Relaxed point defects in Zr7CdInRh (P4/mmm)

Each is one defect in a periodic cell, named by the atoms that it adds and removes. Nearby atoms may have rearranged, and its site needn't be the most stable one. Unless it was free, the lattice is the bulk crystal's, which may come from another functional.

One In vacancy (Cd10In9Rh10Zr70), relaxed in PBEsol:
99
Lattice="-4.42 -8.84 0 -8.84 4.42 0 -13.2599 -8.84 -20.9876" pbc="T T T"
Zr -17.68 -15.469 -20.983
Zr -24.31 -13.26 -20.983
Zr -19.889 -13.261 -20.973
Zr -15.469 -13.26 -20.972
Zr -22.103 -11.05 -20.971
Zr -17.678 -11.05 -20.971
Zr -19.892 -8.838 -20.972
Zr -15.471 -8.842 -20.983
Zr -22.1 -6.63 -20.984
Zr -17.681 -6.631 -20.971
Cd -22.105 -13.263 -18.788
Cd -17.677 -13.264 -18.789
Zr -24.313 -11.053 -18.784
Zr -19.89 -11.05 -18.782
Zr -15.467 -11.047 -18.784
Cd -22.103 -8.836 -18.788
Cd -17.676 -8.837 -18.788
Cd -13.26 -8.841 -18.796
Zr -19.893 -6.627 -18.784
Zr -15.466 -6.633 -18.784
Zr -19.874 -13.271 -16.611
Zr -15.47 -13.26 -16.613
Zr -22.113 -11.065 -16.611
Zr -17.67 -11.032 -16.612
Zr -13.27 -11.034 -16.588
Zr -19.908 -8.826 -16.611
Zr -15.455 -8.83 -16.589
Zr -17.681 -6.629 -16.611
Zr -13.253 -6.642 -16.591
Zr -19.906 -4.427 -16.589
In -13.268 -13.264 -14.415
Zr -19.891 -11.049 -14.426
Zr -15.473 -11.043 -14.417
In -17.685 -8.833 -14.415
Zr -19.895 -6.632 -14.416
Zr -15.465 -6.627 -14.416
Zr -11.05 -6.636 -14.416
In -17.677 -4.425 -14.415
In -13.254 -4.415 -14.415
Zr -13.268 -11.051 -12.24
Zr -17.681 -11.044 -12.236
Zr -19.895 -8.839 -12.236
Zr -15.473 -8.832 -12.238
Zr -11.049 -8.846 -12.239
Zr -17.68 -6.628 -12.241
Zr -13.253 -6.623 -12.236
Zr -8.84 -6.633 -12.235
Zr -15.466 -4.417 -12.236
Zr -11.05 -4.418 -12.24
Rh -11.051 -11.052 -10.524
Rh -15.471 -11.048 -10.522
Rh -17.671 -8.841 -10.51
Rh -13.259 -8.84 -10.545
Rh -8.85 -8.839 -10.51
Rh -15.471 -6.63 -10.524
Rh -11.048 -6.631 -10.523
Rh -13.262 -4.43 -10.508
Rh -8.838 -4.41 -10.507
Rh -15.469 -2.209 -10.495
Zr -15.47 -8.84 -8.779
Zr -11.049 -8.842 -8.779
Zr -17.68 -6.632 -8.773
Zr -13.259 -6.631 -8.778
Zr -8.842 -6.63 -8.773
Zr -15.473 -4.425 -8.773
Zr -11.049 -4.423 -8.772
Zr -6.627 -4.419 -8.774
Zr -13.256 -2.216 -8.774
Zr -8.841 -2.211 -8.778
In -13.259 -8.841 -6.582
In -8.838 -8.841 -6.577
Zr -15.467 -6.634 -6.576
Zr -11.051 -6.633 -6.576
Zr -6.629 -6.632 -6.582
In -13.259 -4.42 -6.577
In -8.838 -4.423 -6.578
Zr -11.045 -2.209 -6.577
Zr -6.631 -2.208 -6.578
In -13.261 -0.001 -6.578
Zr -6.63 -8.84 -4.364
Zr -13.26 -6.633 -4.368
Zr -8.837 -6.631 -4.364
Zr -11.048 -4.421 -4.366
Zr -6.629 -4.421 -4.363
Zr -13.259 -2.21 -4.366
Zr -8.835 -2.212 -4.366
Zr -4.419 -2.211 -4.366
Zr -11.049 -0.002 -4.366
Zr -6.629 -0.001 -4.365
Zr -11.051 -6.629 -2.177
Zr -6.63 -6.629 -2.174
Cd -13.259 -4.42 -2.175
Cd -8.839 -4.42 -2.171
Cd -4.419 -4.417 -2.171
Zr -11.05 -2.21 -2.178
Zr -6.631 -2.209 -2.171
Zr -2.21 -2.209 -2.177
Cd -8.84 -0.002 -2.172
Cd -4.422 0 -2.171
